Relaxed surfaces of Ni5Mg8O16 (Pmmm)

Miller indices refer to the conventional cell with roughly a = 5.8 Å, b = 5.9 Å, c = 8.3 Å. A slab's termination, or an adsorbate's site, needn't be the most stable one. Unless it was free, the lattice is the bulk crystal's, which may come from another functional.

A (110) slab (24 Mg, 15 Ni and 48 O atoms), relaxed in r2SCAN with the first 29 atoms held:
87
Lattice="8.2495 0 0 0 8.2914 0 0 0 24.9934" pbc="T T F"
O 8.246 0 11.305
O 4.265 4.146 11.284
Ni 6.358 0 11.476
Mg 0.188 2.035 11.482
Mg 4.278 2.035 11.47
O 6.358 2.137 11.476
O 2.233 2.282 11.476
Ni 2.233 4.146 11.476
Ni 6.358 4.146 11.476
O 2.233 6.01 11.476
O 6.358 6.155 11.476
Mg 0.188 6.256 11.482
Mg 4.278 6.256 11.47
O 4.469 0 11.647
O 0.201 4.146 11.668
O 6.218 0 13.367
Ni 4.329 0 13.538
O 4.329 1.881 13.538
Mg 2.261 2.035 13.52
O 0.205 2.252 13.538
Ni 0.205 4.146 13.538
O 2.075 4.146 13.511
O 0.205 6.04 13.538
Mg 2.261 6.256 13.52
O 4.329 6.41 13.538
Mg 6.398 2.035 13.556
O 6.584 4.146 13.565
Mg 6.398 6.256 13.556
O 2.441 0 13.709
O 3.915 0 7.06
O 0.051 4.146 7.1
O 2.168 2.059 7.344
O 2.168 6.233 7.344
Ni 2.156 0 7.379
Mg 4.303 1.93 7.369
Mg 0.076 2.082 7.366
O 6.323 2.295 7.357
Ni 6.362 4.146 7.423
O 6.323 5.997 7.357
Mg 0.076 6.209 7.366
Mg 4.303 6.361 7.369
O 0.28 0 7.498
Ni 2.023 4.146 7.459
O 4.347 4.146 7.503
O 1.994 0 9.335
Ni 0.129 0 9.418
O 0.141 1.883 9.421
Mg 2.218 2.01 9.437
Mg 6.329 2.031 9.395
O 4.272 2.25 9.41
O 2.408 4.146 9.41
Ni 4.28 4.146 9.399
O 6.143 4.146 9.444
O 4.272 6.041 9.41
Mg 2.218 6.281 9.437
Mg 6.329 6.26 9.395
O 0.141 6.409 9.421
O 6.487 0 9.587
O 4.194 0 15.429
O 0.24 4.146 15.399
Ni 2.317 0 15.598
Mg 4.377 2.01 15.616
Mg 0.208 2.069 15.599
O 2.298 2.127 15.587
O 6.41 2.273 15.594
Ni 2.292 4.146 15.601
Ni 6.421 4.146 15.593
O 6.41 6.019 15.594
Mg 0.208 6.223 15.599
O 2.298 6.164 15.587
Mg 4.377 6.281 15.616
O 0.441 0 15.726
O 4.32 4.146 15.737
Ni 0.242 0 17.541
O 2.159 0 17.513
Ni 4.361 4.146 17.539
O 6.216 4.146 17.52
O 0.254 1.855 17.635
O 2.516 4.146 17.649
O 0.254 6.437 17.635
Mg 6.431 1.998 17.651
Mg 2.295 2.093 17.659
O 4.366 2.3 17.666
O 4.366 5.991 17.666
Mg 2.295 6.198 17.659
Mg 6.431 6.293 17.651
O 6.744 0 17.896

A (001) slab (16 Mg, 10 Ni and 32 O atoms, net moment 1 μB), relaxed in r2SCAN with the first 29 atoms held:
58
Lattice="5.7848 0 0 0 5.8813 0 0 0 29.0219" pbc="T T F"
Ni 2.892 0 11.306
O 1.562 1.626 11.306
O 4.223 1.626 11.306
Ni 0 2.941 11.306
Ni 2.892 2.941 11.306
O 1.562 4.255 11.306
O 4.223 4.255 11.306
O 0 2.941 13.17
O 2.892 2.941 13.2
O 2.892 0 13.315
Mg 1.438 1.487 13.416
Mg 4.347 1.487 13.416
Mg 1.438 4.394 13.416
Mg 4.347 4.394 13.416
O 0 0 13.57
Ni 0 0 15.451
Ni 2.892 0 15.451
O 1.446 1.226 15.451
O 4.339 1.226 15.451
O 1.446 4.655 15.451
O 4.339 4.655 15.451
O 0 0 17.332
Mg 1.438 1.487 17.487
Mg 4.347 1.487 17.487
Mg 1.438 4.394 17.487
Mg 4.347 4.394 17.487
O 2.892 0 17.588
O 0 2.941 17.733
O 2.892 2.941 17.703
Ni 0 0 7.235
Ni 2.892 0 7.18
O 1.446 1.167 7.184
O 4.339 1.167 7.184
O 1.446 4.715 7.184
O 4.339 4.715 7.184
O 0 0 9.07
Mg 1.446 1.505 9.178
Mg 4.338 1.505 9.178
Mg 1.446 4.376 9.178
Mg 4.338 4.376 9.178
O 2.892 0 9.314
O 0 2.941 9.448
O 2.892 2.941 9.421
Ni 2.892 0 19.597
O 1.575 1.616 19.601
O 4.21 1.616 19.601
Ni 0 2.941 19.625
Ni 2.892 2.941 19.607
O 1.575 4.266 19.601
O 4.21 4.266 19.601
Mg 1.408 1.414 21.617
Mg 4.376 1.414 21.617
O 0 2.941 21.628
O 2.892 2.941 21.586
Mg 1.408 4.468 21.617
Mg 4.376 4.468 21.617
O 2.892 0 21.688
O 0 0 21.941
